Relaxed point defects in AgZnCdAlS4 (I-4)

Each is one defect in a periodic cell, named by the atoms that it adds and removes. Nearby atoms may have rearranged, and its site needn't be the most stable one. Unless it was free, the lattice is the bulk crystal's, which may come from another functional.

Pd in place of one Ag atom (Ag5Al6Cd6PdS24Zn6, charge +1, atomic moments summing to 1.6 μB), relaxed in r2SCAN+rVV10:
48
Lattice="2.8197 -8.4591 -5.3946 2.8197 8.4591 -5.3946 8.4591 -2.8197 5.3946" pbc="T T T"
Pd 5.638 0.002 -10.586
Cd 5.646 -2.809 -8.157
S 4.209 -4.389 -6.784
S 7.056 -1.178 -6.811
S 4.21 1.188 -6.824
Zn 5.698 -5.559 -5.456
Ag 8.429 -2.799 -5.451
Ag 2.823 -2.805 -5.396
Zn 5.623 0.004 -5.404
Zn 5.625 5.654 -5.364
Zn 11.283 0.025 -5.35
S 4.49 -7.057 -4.121
S 12.429 -4.216 -4.14
S 10.063 -1.449 -4.067
S 6.848 1.448 -4.063
S 4.427 4.171 -4.061
S 6.846 -4.167 -4.021
S 4.422 -1.427 -4.017
Al 5.654 -8.465 -2.716
Cd 2.825 -5.633 -2.728
Cd 8.464 -5.616 -2.707
Al 5.63 -2.803 -2.701
Al 11.263 -2.808 -2.737
Cd 2.818 -0.004 -2.661
Cd 8.433 -0.019 -2.726
Al 5.642 2.807 -2.729
Al 11.219 2.836 -2.669
Cd 8.47 5.63 -2.639
S 7.036 -7.266 -1.385
S 4.223 -3.993 -1.383
S 9.921 -4.011 -1.391
S 7.013 -1.626 -1.368
S 4.282 1.622 -1.374
S 9.89 1.573 -1.372
S 6.994 3.995 -1.366
S 1.256 -1.525 -1.251
S 10.011 -9.735 -1.234
Ag 5.643 -5.618 -0.038
Zn 8.464 -2.819 -0.008
Ag 11.281 -0.058 -0.019
Ag 5.638 -0.006 -0.013
Zn 8.392 2.714 -0.036
S 9.656 -6.958 1.4
S 7.244 -4.248 1.37
S 4.048 -1.39 1.387
S 9.669 -1.4 1.386
S 7.244 1.316 1.422
Al 8.507 -0.022 2.726

Pd in place of one Ag atom (Ag11Al12Cd12PdS48Zn12, charge -1), relaxed in r2SCAN+rVV10:
96
Lattice="-8.4591 -8.4591 -5.3946 8.4591 -8.4591 -5.3946 5.6394 -5.6394 10.7892" pbc="T T T"
S 1.583 -15.606 -9.469
Cd 0.016 -14.137 -8.138
S -4.165 -12.455 -6.754
S 1.43 -12.458 -6.798
S 1.507 -18.121 -6.687
Ag -2.803 -14.106 -5.407
Ag 2.783 -14.108 -5.442
Zn -5.639 -11.255 -5.397
Zn 0.01 -11.273 -5.399
Zn 5.567 -11.287 -5.414
Ag 2.843 -8.455 -5.384
S 6.658 -9.783 -4.087
S 4.452 -18.364 -3.989
S 1.194 -15.466 -4.017
S -1.191 -12.714 -4.024
S 4.399 -12.748 -4.037
S -4.429 -9.833 -4.013
S 1.196 -9.822 -4.02
S -1.202 -7.077 -4.026
S 4.417 -7.028 -4.017
Cd 8.578 -11.022 -2.961
Cd 2.846 -16.881 -2.686
Al 0.004 -14.088 -2.688
Al 5.678 -14.041 -2.701
Cd -2.816 -11.267 -2.689
Cd 2.836 -11.26 -2.694
Al -5.677 -8.464 -2.713
Al 0 -8.443 -2.69
Al 5.597 -8.423 -2.694
Cd -2.83 -5.625 -2.689
Cd 2.807 -5.582 -2.687
S 7.13 -12.789 -1.519
S -1.355 -15.298 -1.353
S 4.302 -15.25 -1.369
S 1.38 -12.889 -1.365
S -1.371 -9.643 -1.357
S -4.274 -7.268 -1.38
S 7.026 -7.271 -1.373
S 1.374 -7.242 -1.363
S -1.388 -3.997 -1.359
S 4.399 -21.014 -1.251
S 4.256 -9.646 -1.342
Zn 8.45 -14.019 -0.051
Ag 5.698 -11.321 -0.083
Zn 2.886 -19.78 -0.03
Ag 0.029 -16.935 0.01
Ag 5.632 -16.925 -0.017
Zn -2.808 -14.101 0.018
Zn 2.836 -14.086 0.002
Ag -0.006 -11.278 0.006
Zn -2.842 -8.456 0.008
Zn 2.813 -8.453 0.009
Zn 8.466 -8.47 0
Ag -0.014 -5.618 0.007
Pd 0.202 -0.484 0.472
S 7.253 -15.505 1.312
S 4.037 -12.615 1.346
S 1.667 -4.294 1.347
S 4.027 -18.29 1.361
S 1.639 -15.529 1.368
S 9.672 -12.674 1.406
S -1.626 -12.642 1.377
S 1.609 -9.89 1.378
S 7.268 -9.921 1.367
S -1.63 -7.01 1.372
S 4.042 -7.025 1.375
Al 2.839 -16.91 2.689
Al 8.434 -16.892 2.655
Cd -0.033 -14.118 2.714
Cd 5.649 -14.075 2.682
Al -2.834 -11.303 2.746
Al 2.819 -11.269 2.693
Al 8.485 -11.27 2.704
Cd 5.664 -8.471 2.706
Cd -0.013 -8.439 2.717
Al 2.839 -5.647 2.701
Cd 11.346 -14.051 2.79
S 4.207 -15.699 4.02
S 9.802 -15.705 3.988
S 1.444 -12.479 4.007
S 7.099 -12.464 4.031
S -1.436 -10.079 4.027
S 4.19 -10.077 4.035
S 9.875 -10.082 4.026
S 1.457 -6.826 4.039
S 4.211 -4.447 4.033
Ag 2.804 -14.092 5.391
Zn -0.027 -11.319 5.4
Zn 5.647 -11.277 5.399
Ag 2.821 -8.454 5.423
Ag 2.845 -2.861 5.446
S 1.169 -9.843 6.75
S 6.818 -9.806 6.761
S 4.436 -7.068 6.778
Al 5.643 -8.426 8.123
S 6.999 -7.239 9.456

Pd in place of one Ag atom (Ag11Al12Cd12PdS48Zn12, atomic moments summing to 0.8 μB), relaxed in r2SCAN+rVV10:
96
Lattice="-8.4591 -8.4591 -5.3946 8.4591 -8.4591 -5.3946 5.6394 -5.6394 10.7892" pbc="T T T"
Pd -0.021 -16.885 -10.472
Cd 0.011 -14.139 -8.171
S 1.441 -18.122 -6.808
S -4.189 -12.476 -6.759
S 1.436 -12.498 -6.808
Ag 2.799 -14.108 -5.418
Zn 0.008 -11.306 -5.413
Zn 5.575 -11.339 -5.431
Ag 2.802 -8.46 -5.393
S 6.774 -9.842 -4.125
S -6.766 -7.068 -4.12
S 4.439 -18.403 -3.988
S 1.195 -15.484 -4.031
S -1.192 -12.742 -4.037
S 4.414 -12.746 -4.017
S 1.19 -9.851 -4.031
S -4.412 -9.849 -4.035
S -1.18 -7.086 -4.025
S 4.42 -7.069 -4.033
Cd 8.446 -11.25 -2.786
Cd 2.83 -16.909 -2.696
Al 0 -14.11 -2.695
Al 5.643 -14.097 -2.686
Cd -2.802 -11.296 -2.695
Cd 2.809 -11.281 -2.686
Al -5.626 -8.473 -2.738
Al 0.004 -8.471 -2.693
Al 5.632 -8.452 -2.737
Cd -2.816 -5.661 -2.697
Cd 2.808 -5.63 -2.687
S -1.373 -15.299 -1.354
S 4.263 -15.287 -1.353
S 1.361 -12.904 -1.361
S 7.048 -12.886 -1.397
S -1.372 -9.667 -1.357
S 4.285 -9.66 -1.387
S -4.277 -7.282 -1.375
S 1.381 -7.274 -1.365
S 7.029 -7.278 -1.406
S -1.38 -4.043 -1.354
S 4.351 -20.98 -1.211
Zn 2.823 -19.727 0.008
Ag 0.007 -16.916 0.018
Ag 5.645 -16.906 0.01
Zn -2.811 -14.098 0.028
Zn 2.804 -14.096 0.014
Zn 8.49 -14.076 0.002
Ag -0.011 -11.291 0.03
Ag 5.658 -11.285 -0.021
Ag 11.267 -11.267 -0.011
Zn -2.837 -8.488 0.012
Zn 2.844 -8.461 -0.005
Zn 8.467 -8.473 -0.02
Ag 0.007 -5.659 0.016
Ag 5.658 -5.659 -0.023
Zn 2.824 -2.829 0.001
S 4.016 -18.276 1.368
S 1.603 -15.524 1.405
S 7.268 -15.521 1.359
S -1.615 -12.662 1.414
S 9.694 -12.656 1.403
S 4.032 -12.646 1.354
S 1.638 -9.902 1.36
S 7.275 -9.913 1.358
S -1.642 -7.022 1.367
S 4.037 -7.015 1.365
S 1.638 -4.283 1.37
Al 2.821 -16.909 2.705
Al 8.455 -16.91 2.681
Cd 5.647 -14.083 2.703
Al 2.841 -11.274 2.689
Al 8.475 -11.274 2.703
Cd 5.659 -8.464 2.694
Cd 0.02 -8.44 2.677
Al 2.842 -5.644 2.706
Cd -0.041 -14.136 2.785
Cd 11.325 -14.064 2.79
Al -2.81 -11.303 2.762
S 4.208 -15.719 4.025
S 9.813 -15.716 4.023
S 1.473 -12.476 4.012
S 7.088 -12.453 4.037
S -1.425 -10.052 4.028
S 4.206 -10.071 4.03
S 9.845 -10.072 4.034
S 1.464 -6.838 4.032
S 4.207 -4.443 4.042
Zn 0.069 -11.22 5.35
Ag 2.836 -14.093 5.392
Zn 5.653 -11.25 5.417
Ag 2.861 -8.433 5.41
S 1.23 -9.815 6.768
S 6.833 -9.794 6.804
S 4.446 -7.065 6.814
Al 5.641 -8.429 8.162
S 6.943 -7.22 9.57
